Relaxed surfaces of Se4BaSc2 (Cmcm)

Miller indices refer to the conventional cell with roughly a = 4.0 Å, b = 13.2 Å, c = 13.9 Å. A slab's termination, or an adsorbate's site, needn't be the most stable one. Unless it was free, the lattice is the bulk crystal's, which may come from another functional.

A (130) slab (8 Ba, 16 Sc and 32 Se atoms), relaxed in r2SCAN+rVV10:
56
Lattice="8.9027 0 0 0 13.6154 0 0 0 26.6066" pbc="T T F"
Se 2.843 10.212 7.895
Ba 8.598 10.212 7.916
Se 5.935 8.167 8.182
Se 5.935 12.256 8.182
Sc 3.324 7.823 8.856
Sc 3.324 12.6 8.856
Se 0.629 6.916 8.973
Se 0.629 13.507 8.973
Sc 6.878 0.759 9.342
Se 7.507 3.404 9.268
Sc 6.878 6.049 9.342
Se 4.269 1.432 9.435
Se 4.269 5.376 9.435
Ba 1.778 3.404 9.606
Ba 5.823 10.212 10.789
Se 0.043 10.212 11.025
Se 3.245 8.344 11.382
Se 3.245 12.079 11.382
Sc 0.609 7.713 11.567
Sc 0.609 12.71 11.567
Se 6.833 0.016 11.872
Se 6.833 6.792 11.872
Sc 4.134 0.928 12.046
Sc 4.134 5.88 12.046
Se 1.548 1.494 12.365
Se 1.548 5.314 12.365
Se 4.724 3.404 12.645
Ba 7.85 3.404 12.557
Ba 3.081 10.212 14.049
Se 6.207 10.212 13.962
Se 0.48 8.301 14.241
Se 0.48 12.122 14.241
Sc 6.797 7.735 14.561
Sc 6.797 12.688 14.561
Se 4.099 6.823 14.734
Se 4.099 13.6 14.734
Sc 1.42 0.905 15.04
Sc 1.42 5.902 15.04
Se 7.687 1.537 15.224
Se 7.687 5.271 15.224
Se 1.986 3.404 15.581
Ba 5.108 3.404 15.818
Ba 0.251 10.212 17.001
Se 6.662 8.24 17.172
Se 6.662 12.183 17.172
Sc 4.053 7.566 17.265
Se 3.424 10.212 17.339
Sc 4.053 12.857 17.265
Se 1.4 0.108 17.634
Se 1.4 6.7 17.634
Sc 7.608 1.015 17.75
Sc 7.608 5.793 17.75
Se 4.997 1.359 18.424
Se 4.997 5.448 18.424
Ba 2.333 3.404 18.69
Se 8.088 3.404 18.712

A (133) slab (20 Ba, 40 Sc and 80 Se atoms), relaxed in r2SCAN+rVV10:
140
Lattice="16.2676 0 0 0.7401 17.79 0 0 0 28.1935" pbc="T T F"
Se 5.23 16.912 7.698
Ba 5.097 13.885 7.878
Se 16.151 0.678 8.037
Se 4.667 7.786 8.003
Ba 4.235 4.742 8.151
Se 0.98 5.358 8.799
Se 1.391 14.375 8.774
Se 14.232 15.756 8.822
Se 6.021 2.323 8.91
Se 6.252 11.116 8.857
Se 14.014 7.031 8.963
Sc 0.53 2.856 9.106
Sc 6.785 8.415 9.214
Sc 7.23 17.477 9.158
Se 9.243 9.38 9.309
Se 7.995 14.712 9.272
Se 8.953 0.517 9.393
Se 7.704 5.819 9.427
Sc 8.702 11.963 9.611
Sc 8.428 3.127 9.723
Sc 14.244 0.259 9.763
Ba 10.98 6.678 10.037
Ba 11.298 15.535 10.005
Ba 2.999 16.898 9.989
Se 10.937 3.555 10.11
Sc 14.453 9.246 10.094
Se 11.188 12.372 10.163
Se 2.671 2.196 10.305
Se 2.955 10.603 10.387
Ba 2.707 7.508 10.54
Se 15.186 11.809 10.495
Se 14.74 2.998 10.616
Sc 2.255 12.98 10.607
Sc 15.547 14.558 10.619
Sc 15.381 5.665 10.822
Se 4.628 13.97 11.142
Sc 5.049 2.474 11.401
Se 4.519 5.091 11.367
Sc 5.331 11.234 11.355
Se 12.129 0.42 11.459
Se 12.455 9.272 11.636
Se 16.308 16.935 11.664
Se 6.428 17.543 11.691
Se 15.957 8.088 11.776
Se 6.142 8.638 11.813
Sc 7.267 14.857 11.849
Sc 7.003 5.903 12.017
Se 7.716 12.197 12
Sc 12.466 3.02 12.136
Se 7.491 3.247 12.14
Sc 12.926 11.95 12.081
Ba 9.489 9.558 12.619
Se 1.039 4.949 12.741
Se 13.58 14.569 12.722
Ba 9.16 0.556 12.761
Se 1.262 13.734 12.805
Se 9.636 15.225 12.765
Ba 0.809 1.752 12.905
Se 13.273 5.685 12.881
Se 9.394 6.442 12.86
Ba 1.118 10.487 13.098
Sc 14.268 17.199 13.512
Se 3.224 16.841 13.627
Sc 13.905 8.282 13.691
Sc 3.416 5.26 13.808
Sc 3.747 14.255 13.77
Se 2.924 7.935 13.851
Se 11.035 12.047 14.021
Se 14.028 1.973 14.121
Se 4.197 2.57 14.097
Se 10.634 3.167 14.073
Se 4.567 11.465 14.097
Se 14.367 10.883 14.172
Se 6.21 14.995 14.342
Sc 5.387 8.675 14.424
Sc 5.718 17.67 14.386
Sc 11.497 14.647 14.502
Se 5.91 6.089 14.566
Sc 11.134 5.731 14.681
Ba 8.016 12.443 15.096
Ba 7.585 3.387 15.288
Se 16.008 16.488 15.333
Se 12.129 17.245 15.313
Ba 15.502 4.584 15.432
Se 15.766 7.704 15.429
Se 7.872 9.196 15.389
Se 7.355 0.191 15.452
Se 11.822 8.36 15.471
Ba 15.913 13.371 15.574
Se 0.903 1.893 16.053
Sc 12.196 2.12 16.057
Sc 12.476 10.98 16.112
Se 1.418 10.732 16.194
Sc 2.131 17.026 16.176
Sc 1.867 8.073 16.345
Se 2.993 14.292 16.38
Se 9.445 14.842 16.418
Se 2.707 5.386 16.502
Se 9.094 5.995 16.53
Se 12.947 13.658 16.557
Se 12.533 4.72 16.734
Se 3.875 0.049 16.827
Sc 3.346 2.666 16.793
Sc 3.803 11.695 16.839
Se 4.506 8.96 17.051
Sc 10.021 17.265 17.371
Se 9.922 2.142 17.577
Sc 9.855 8.372 17.574
Sc 6.879 9.95 17.587
Se 10.216 11.121 17.699
Ba 6.427 15.422 17.654
Se 6.18 12.326 17.806
Se 5.723 2.944 17.889
Se 14.214 10.558 18.03
Se 13.725 1.584 18.083
Sc 10.949 13.684 18.099
Ba 6.136 6.032 18.205
Ba 14.104 7.395 18.188
Ba 14.422 16.252 18.157
Sc 10.418 4.881 18.431
Sc 16.234 2.013 18.47
Sc 16.7 10.967 18.582
Se 15.709 4.622 18.8
Se 1.43 17.11 18.766
Se 1.139 8.218 18.921
Se 16.159 13.549 18.884
Sc 1.905 5.453 19.036
Sc 2.349 14.514 18.979
Sc 7.864 2.283 19.087
Se 11.388 15.899 19.23
Se 2.373 2.817 19.284
Se 2.883 11.814 19.337
Se 11.17 7.174 19.371
Se 7.743 8.555 19.419
Se 8.154 17.572 19.394
Ba 4.159 0.398 20.042
Se 8.511 4.462 20.156
Se 4.468 15.144 20.191
Ba 4.037 9.045 20.316
Se 3.904 6.018 20.496

A (001) slab (2 Ba, 4 Sc and 8 Se atoms), relaxed in r2SCAN+rVV10 with the first 5 atoms held:
14
Lattice="4.0342 0 0 2.0171 6.5298 0 0 0 27.4745" pbc="T T F"
Se 2.017 1.019 12.767
Ba 2.017 5.11 12.767
Se 4.034 3.473 14.708
Sc 2.017 1.768 15.28
Se 0 0 16.171
Se 2.017 3.132 7.863
Sc 4.034 4.575 8.738
Se 2.017 6.453 9.448
Sc 2.017 1.692 10.192
Se 4.034 3.353 10.948
Sc 4.034 4.773 17.121
Se 2.017 3.032 17.648
Ba 4.034 1.241 19.331
Se 4.034 5.464 19.587

A (111) slab (12 Ba, 24 Sc and 48 Se atoms), relaxed in r2SCAN+rVV10:
84
Lattice="13.6686 0 0 1.1907 14.1505 0 0 0 26.9263" pbc="T T F"
Se 13.631 0.174 8.236
Se 3.382 5.641 8.271
Se 10.357 5.905 8.292
Se 4.766 12.824 8.342
Se 11.324 12.626 8.442
Se 1.966 10.198 8.769
Se 8.567 10.256 8.808
Ba 1.287 3.186 8.984
Ba 8.489 3.49 9.075
Sc 2.129 7.68 9.163
Sc 8.902 7.763 9.221
Sc 11.512 0.274 9.683
Sc 2.499 12.698 9.703
Se 5.366 2.791 9.847
Se 6.79 6.518 9.945
Sc 4.466 0.34 9.977
Se 13.631 6.634 9.983
Ba 12.523 10.019 9.989
Ba 5.518 10.09 9.977
Se 11.934 2.947 10.056
Sc 9.377 12.422 10.122
Sc 4.463 5.307 10.636
Sc 11.359 5.458 10.765
Se 9.074 0.68 10.972
Se 2.262 0.685 11.126
Se 3.434 7.684 11.334
Se 10.207 7.783 11.387
Se 6.936 13.012 11.639
Se 13.651 13.096 11.72
Se 2.298 4.33 11.966
Se 9.15 4.387 12.024
Se 3.383 11.401 12.13
Se 10.298 11.323 12.26
Sc 1.082 6.734 12.495
Sc 7.87 6.721 12.479
Se 7.171 9.265 12.681
Se 14.021 9.269 12.732
Ba 13.667 2.137 12.82
Ba 6.849 2.163 12.751
Sc 11.315 13.657 13.179
Sc 4.432 13.552 13.345
Se 5.632 5.47 13.458
Se 12.49 5.53 13.468
Sc 1.212 11.599 13.581
Sc 7.997 11.495 13.747
Ba 4.454 8.864 14.107
Se 4.1 1.732 14.194
Se 10.95 1.735 14.245
Ba 11.273 8.838 14.176
Sc 3.371 4.267 14.432
Sc 10.251 4.28 14.448
Se 9.015 13.828 14.666
Se 2.261 13.75 14.797
Se 8.971 6.613 14.902
Se 2.155 6.671 14.96
Se 5.661 12.056 15.206
Se 12.376 12.139 15.287
Se 7.915 3.218 15.539
Se 1.019 3.317 15.593
Se 2.191 10.316 15.8
Se 9.048 10.321 15.954
Sc 6.763 5.543 16.161
Sc 13.659 5.693 16.291
Sc 9.935 12.729 16.804
Ba 12.603 0.911 16.95
Ba 5.598 0.982 16.937
Se 4.491 4.367 16.943
Se 6.188 8.053 16.87
Sc 13.656 10.66 16.949
Se 11.331 4.483 16.981
Se 12.756 8.21 17.08
Sc 6.61 10.726 17.243
Sc 3.145 12.453 17.223
Sc 9.22 3.238 17.705
Sc 2.324 3.321 17.763
Ba 9.633 7.51 17.852
Ba 3.165 7.815 17.943
Se 9.555 0.744 18.118
Se 2.487 0.803 18.158
Se 7.988 12.525 18.484
Se 7.765 5.095 18.634
Se 14.546 12.327 18.585
Se 1.071 5.359 18.655
Se 4.49 10.826 18.69

A (132) slab (8 Ba, 16 Sc and 32 Se atoms), relaxed in r2SCAN+rVV10:
56
Lattice="8.9027 0 0 -3.4184 14.8459 0 0 0 26.205" pbc="T T F"
Se 2.117 10.409 7.818
Se 1.467 0.866 8.177
Ba 4.505 0.801 8.509
Sc -0.205 10.755 8.893
Se 7.083 2.433 9.001
Se -0.181 5.503 9.031
Sc 0.814 3.082 9.227
Se 3.479 4.01 9.209
Ba 2.488 7.379 9.249
Se 6.049 11.278 9.156
Sc 6.139 4.877 9.485
Se 5.624 7.407 9.457
Sc 3.4 11.724 9.731
Se 0.83 12.582 10.291
Se -0.144 8.968 10.677
Se 3.895 14.08 10.845
Ba -1.88 14.128 10.946
Sc 6.08 9.356 11.105
Sc 6.87 1.769 11.577
Se 4.251 1.127 11.666
Se 3.381 10.094 11.766
Se 0.66 2.739 11.861
Sc 3.398 3.673 11.89
Se 6.012 4.294 12.017
Se 2.811 6.217 12.24
Ba -0.289 6.17 12.304
Sc 0.658 10.89 12.451
Se -1.908 11.258 12.869
Se 6.002 7.818 13.336
Sc 3.436 8.186 13.754
Ba 4.384 12.906 13.901
Se 1.283 12.859 13.965
Se -1.918 14.782 14.188
Sc 4.115 0.557 14.315
Se 6.852 1.491 14.344
Se 0.714 8.982 14.439
Se 3.262 3.104 14.539
Sc 0.643 2.461 14.628
Sc -1.986 9.72 15.1
Ba 5.974 4.948 15.259
Se 0.199 4.996 15.36
Se 4.239 10.108 15.528
Se 3.265 6.494 15.914
Sc 0.695 7.352 16.474
Se -1.529 11.669 16.748
Sc -2.045 14.199 16.72
Se 4.034 0.22 16.996
Sc 6.699 1.148 16.978
Se 6.948 7.798 17.049
Ba 1.607 11.697 16.956
Se 0.43 1.797 17.204
Se 4.276 13.573 17.174
Sc 4.299 8.322 17.312
Ba 3.008 3.429 17.696
Se 6.046 3.365 18.028
Se 1.977 8.667 18.387

A (112) slab (8 Ba, 16 Sc and 32 Se atoms), relaxed in r2SCAN+rVV10 with the first 22 atoms held:
56
Lattice="6.8343 0 0 2.3814 15.6463 0 0 0 29.2472" pbc="T T F"
Sc 1.094 5.492 12.162
Se 4.075 0.262 12.685
Se 3.516 13.626 12.775
Se 5.644 4.025 12.947
Se 6.834 11.848 12.947
Se 3.318 10.07 13.118
Se 7.213 7.788 13.208
Sc 3.359 2.557 13.731
Ba 4.287 7.193 14.259
Se 2.128 4.793 14.559
Sc 7.928 9.866 14.639
Sc 4.55 11.931 14.608
Se 1.135 1.358 14.688
Ba 8.19 14.604 14.988
Sc 6.738 3.593 15.517
Se 5.265 14.009 16.039
Se 2.325 11.727 16.13
Se 4.453 2.126 16.301
Se 5.644 9.949 16.301
Se 2.128 8.171 16.472
Se 6.022 5.889 16.562
Sc 2.168 0.658 17.085
Se 3.539 5.582 7.927
Ba 1.626 3.052 8.138
Se 5.457 2.484 8.98
Se 4.409 15.577 9.093
Sc 2.1 7.282 9.197
Se 1.654 9.734 9.501
Se 4.422 11.899 9.631
Se 6.836 5.948 9.745
Se 7.863 13.982 9.927
Sc 4.179 0.573 10.05
Sc 4.565 4.667 10.228
Ba 5.582 9.215 10.768
Sc 2.322 11.807 11.141
Se 2.452 3.267 11.231
Sc 5.596 13.436 11.208
Se 3.365 6.76 11.335
Ba 0.387 0.868 11.619
Ba 2.875 5.282 17.628
Se 9.113 15.037 17.912
Se 0.811 2.884 18.016
Sc 6.882 8.361 18.039
Sc 3.322 9.99 18.106
Ba 6.896 12.582 18.479
Sc 5.531 1.484 19.019
Sc 5.917 5.577 19.197
Se 4.615 7.815 19.32
Se 3.26 0.203 19.502
Se 8.055 9.898 19.616
Se 3.99 12.063 19.746
Sc 3.544 14.515 20.05
Se 1.234 6.22 20.154
Se 4.64 3.666 20.268
Ba 1.637 3.098 21.109
Se 6.558 0.568 21.32

A (131) slab (8 Ba, 16 Sc and 32 Se atoms), relaxed in r2SCAN+rVV10 with the first 17 atoms held:
56
Lattice="8.9027 0 0 2.7422 13.9332 0 0 0 27.0896" pbc="T T F"
Se 8.708 10.746 11.616
Sc 6.086 11.237 12.051
Se 3.418 12.048 12.511
Sc 9.653 12.859 12.972
Se 7.032 13.351 13.407
Se 5.966 6.324 13.683
Ba 8.538 8.298 13.737
Sc 3.344 5.697 13.875
Se 2.795 8.26 13.911
Se 7.46 1.274 14.003
Sc 6.911 3.838 14.039
Se 9.579 4.767 13.957
Ba 1.717 1.236 14.177
Se 4.289 3.211 14.231
Se 5.966 10.117 14.507
Sc 3.344 10.608 14.942
Se 9.579 11.42 15.403
Se 2.559 7.589 7.79
Se 8.329 9.627 7.837
Ba 5.19 9.591 7.942
Se 4.225 2.847 7.981
Ba 7.268 2.801 8.307
Se 6.196 6.207 8.287
Sc 8.873 7.092 8.32
Se 0.907 4.583 8.392
Sc 3.556 5.234 8.489
Se 2.507 11.532 8.58
Sc 8.795 11.747 9.264
Se 6.079 12.564 9.675
Sc 3.483 13.282 10.217
Se 7.001 0.069 10.399
Ba 2.439 8.991 10.776
Se 1.248 1.846 10.936
Se 8.78 6.991 10.897
Sc 6.131 6.35 10.976
Se 5.562 8.904 10.992
Ba 4.4 1.847 11.056
Sc 9.656 4.438 11.063
Se 3.419 5.375 11.136
Se 7.045 3.837 11.305
Sc 6.907 12.284 15.922
Se 4.23 12.788 16.277
Sc 9.553 5.014 16.57
Se 3.23 5.7 16.594
Ba 5.803 7.569 16.746
Sc 4.148 3.195 16.764
Se 6.892 4.123 16.752
Se 4.619 0.651 17.091
Se 8.941 7.6 17.07
Ba 7.752 0.712 17.242
Se 1.552 2.675 17.245
Se 3.188 9.296 17.279
Sc 9.548 10.138 17.709
Se 6.871 10.731 18.163
Sc 4.206 11.32 18.35
Se 10.78 11.927 19.25

A (134) slab (10 Ba, 20 Sc and 40 Se atoms), relaxed in r2SCAN+rVV10 with the first 26 atoms held:
70
Lattice="8.9027 0 0 2.0659 18.0407 0 0 0 28.0114" pbc="T T F"
Sc 6.086 2.11 12.147
Se 8.708 2.752 12.281
Se 9.526 14.27 12.366
Ba 3.783 14.153 12.501
Se 2.547 7.623 12.594
Sc 6.235 10.766 12.567
Sc 8.828 7.844 13.212
Se 3.613 10.987 13.184
Ba 2.377 4.457 13.278
Se 5.537 4.34 13.412
Se 6.355 15.858 13.497
Sc 8.977 16.5 13.631
Se 6.161 8.334 14.006
Se 2.742 17.355 14.006
Sc 3.344 0.168 14.38
Se 5.966 0.811 14.514
Se 6.784 12.328 14.599
Ba 9.944 12.211 14.734
Se 8.708 5.681 14.828
Sc 3.493 8.824 14.8
Sc 6.086 5.903 15.445
Se 9.774 9.046 15.417
Ba 8.538 2.516 15.511
Se 2.795 2.399 15.645
Se 3.613 13.917 15.731
Sc 6.235 14.559 15.864
Se 4.139 0.395 7.912
Ba 7.157 0.414 8.022
Se 8.541 14.529 8.41
Se 0.881 1.779 9.008
Sc 3.523 2.325 9.424
Se 6.155 3.206 9.682
Se 2.313 12.302 9.82
Se 2.557 4.718 9.923
Sc 10.48 14.766 9.896
Se 3.48 16.368 9.963
Sc 8.891 4.077 10.089
Ba 6.536 16.141 10.193
Se 5.074 9.505 10.319
Sc 8.593 12.471 10.478
Ba 5.231 6.413 10.931
Se 6.166 12.86 10.869
Se 8.381 6.396 11.057
Sc 2.737 9.901 11.108
Se 9.144 17.723 11.185
Sc 0.751 0.475 11.34
Se 3.392 1.247 11.878
Se 8.83 10.267 11.872
Se 3.491 6.401 16.139
Se 8.929 15.422 16.133
Sc 2.667 16.193 16.671
Se 5.243 16.986 16.826
Sc 9.584 6.768 16.903
Se 3.941 10.273 16.955
Se 6.155 3.808 17.143
Ba 7.09 10.255 17.08
Sc 3.728 4.197 17.534
Se 7.247 7.163 17.693
Ba 5.785 0.527 17.818
Sc 3.43 12.592 17.923
Se 8.841 0.301 18.049
Sc 1.841 1.903 18.115
Se 9.764 11.951 18.088
Se 1.106 4.367 18.192
Se 6.166 13.462 18.329
Sc 8.798 14.343 18.587
Se 2.538 14.89 19.004
Se 3.78 2.14 19.602
Ba 5.164 16.255 19.989
Se 8.182 16.273 20.099
